Relaxed crystal structures

LuMoO4(IO3) (P3), relaxed in r2SCAN+D4:
{"group": "P3", "cell": {"a": 5.636, "c": 6.819}, "sites": [["Lu", "1a", 0, 0, 0], ["Mo", "1b", "1/3", "2/3", 0.2659], ["I", "1c", "2/3", "1/3", 0.6858], ["O", "1b", "1/3", "2/3", 0.5182], ["O", "3d", 0.2744, 0.3426, 0.1821], ["O", "3d", 0.7523, 0.65, 0.8036]]}

LuMoO4(IO3) (P3), relaxed in r2SCAN+D4:
{"group": "P3", "cell": {"a": 6.08, "c": 4.764}, "sites": [["Lu", "1a", 0, 0, 0], ["Mo", "1b", "1/3", "2/3", 0.3707], ["I", "1c", "2/3", "1/3", 0.9488], ["O", "1b", "1/3", "2/3", 0.7276], ["O", "3d", 0.2186, 0.3469, 0.2518], ["O", "3d", 0.7931, 0.6324, 0.7673]]}

AlMoO4(IO3) (P3), relaxed in r2SCAN+D4:
{"group": "P3", "cell": {"a": 5.078, "c": 6.848}, "sites": [["Al", "1a", 0, 0, 0], ["Mo", "1b", "1/3", "2/3", 0.2418], ["I", "1c", "2/3", "1/3", 0.7189], ["O", "1b", "1/3", "2/3", 0.4947], ["O", "3d", 0.28, 0.3141, 0.1562], ["O", "3d", 0.7229, 0.6773, 0.8323]]}

LuMoO4(IO3) (P-1), relaxed in r2SCAN+D4:
{"group": "P-1", "cell": {"a": 5.804, "b": 9.292, "c": 8.832, "alpha": 124.55, "beta": 116.81, "gamma": 87.33}, "sites": [["Lu", "2i", 0.3317, 0.761, 0.0431], ["Mo", "2i", 0.3781, 0.2726, 0.2808], ["I", "2i", 1.0241, 0.7574, 0.3542], ["O", "2i", 0.6195, 0.4052, 0.5612], ["O", "2i", 0.4122, 0.0539, 0.1978], ["O", "2i", 0.4741, 0.3074, 0.1381], ["O", "2i", 0.0344, 0.2561, 0.2058], ["O", "2i", 0.8152, 0.529, 0.1218], ["O", "2i", 0.1734, 0.8124, 0.2479], ["O", "2i", 0.75, 0.8633, 0.321]]}

LuMoO4(IO3) (P-1), relaxed in r2SCAN+D4:
{"group": "P-1", "cell": {"a": 5.558, "b": 10.275, "c": 5.553, "alpha": 96.61, "beta": 100.89, "gamma": 97.84}, "sites": [["Lu", "2i", 0.2711, 0.7455, 0.0775], ["Mo", "2i", 0.2573, 0.1059, 0.291], ["I", "2i", 0.7496, 0.5795, 0.3625], ["O", "2i", 0.4049, 0.1905, 0.5914], ["O", "2i", 0.1939, 0.9326, 0.2845], ["O", "2i", 0.4501, 0.1448, 0.0853], ["O", "2i", 0.9841, 0.1735, 0.2118], ["O", "2i", 0.7952, 0.408, 0.2895], ["O", "2i", 0.9133, 0.6541, 0.1495], ["O", "2i", 0.4247, 0.5615, 0.2085]]}

ScMoO4(IO3) (P-1), relaxed in r2SCAN+D4:
{"group": "P-1", "cell": {"a": 5.655, "b": 9.461, "c": 5.663, "alpha": 92.95, "beta": 94.52, "gamma": 94.63}, "sites": [["Sc", "2i", 0.2628, 0.7431, 0.015], ["Mo", "2i", 0.2219, 0.0773, 0.2758], ["I", "2i", 0.7597, 0.5929, 0.3418], ["O", "2i", 0.2575, 0.1596, 0.5613], ["O", "2i", 0.2604, 0.8943, 0.2963], ["O", "2i", 0.4346, 0.1614, 0.1053], ["O", "2i", 0.932, 0.1111, 0.1618], ["O", "2i", 0.7806, 0.4012, 0.2902], ["O", "2i", 0.9335, 0.6483, 0.1058], ["O", "2i", 0.4577, 0.599, 0.2117]]}

HfMoO4(SeO3) (P3), relaxed in r2SCAN:
{"group": "P3", "cell": {"a": 5.51, "c": 6.918}, "sites": [["Hf", "1a", 0, 0, 0], ["Mo", "1b", "1/3", "2/3", 0.2756], ["Se", "1c", "2/3", "1/3", 0.7368], ["O", "1b", "1/3", "2/3", 0.5218], ["O", "3d", 0.2436, 0.3271, 0.1888], ["O", "3d", 0.7584, 0.6427, 0.8456]]}

HfMoO4(SeO3) (P3), relaxed in r2SCAN+D4:
{"group": "P3", "cell": {"a": 5.485, "c": 6.685}, "sites": [["Hf", "1a", 0, 0, 0], ["Mo", "1b", "1/3", "2/3", 0.2842], ["Se", "1c", "2/3", "1/3", 0.7271], ["O", "1b", "1/3", "2/3", 0.5388], ["O", "3d", 0.2493, 0.3269, 0.1955], ["O", "3d", 0.7574, 0.6432, 0.8398]]}

HfMoO4(SeO3) (P1), relaxed in r2SCAN+D4:
{"group": "P1", "cell": {"a": 5.443, "b": 5.57, "c": 6.093, "alpha": 89.05, "beta": 87.67, "gamma": 61.62}, "sites": [["Hf", "1a", 0, 0, 0], ["Mo", "1a", 0.6563, 0.6498, 0.7001], ["Se", "1a", 0.3281, 0.3455, 0.2812], ["O", "1a", 0.2064, 0.2057, 0.0971], ["O", "1a", 0.2507, 0.6517, 0.166], ["O", "1a", 0.2857, 0.8543, 0.7286], ["O", "1a", 0.6771, 0.1757, 0.2243], ["O", "1a", 0.7569, 0.6511, 0.4321], ["O", "1a", 0.761, 0.3066, 0.7821], ["O", "1a", 0.8194, 0.786, 0.8678]]}
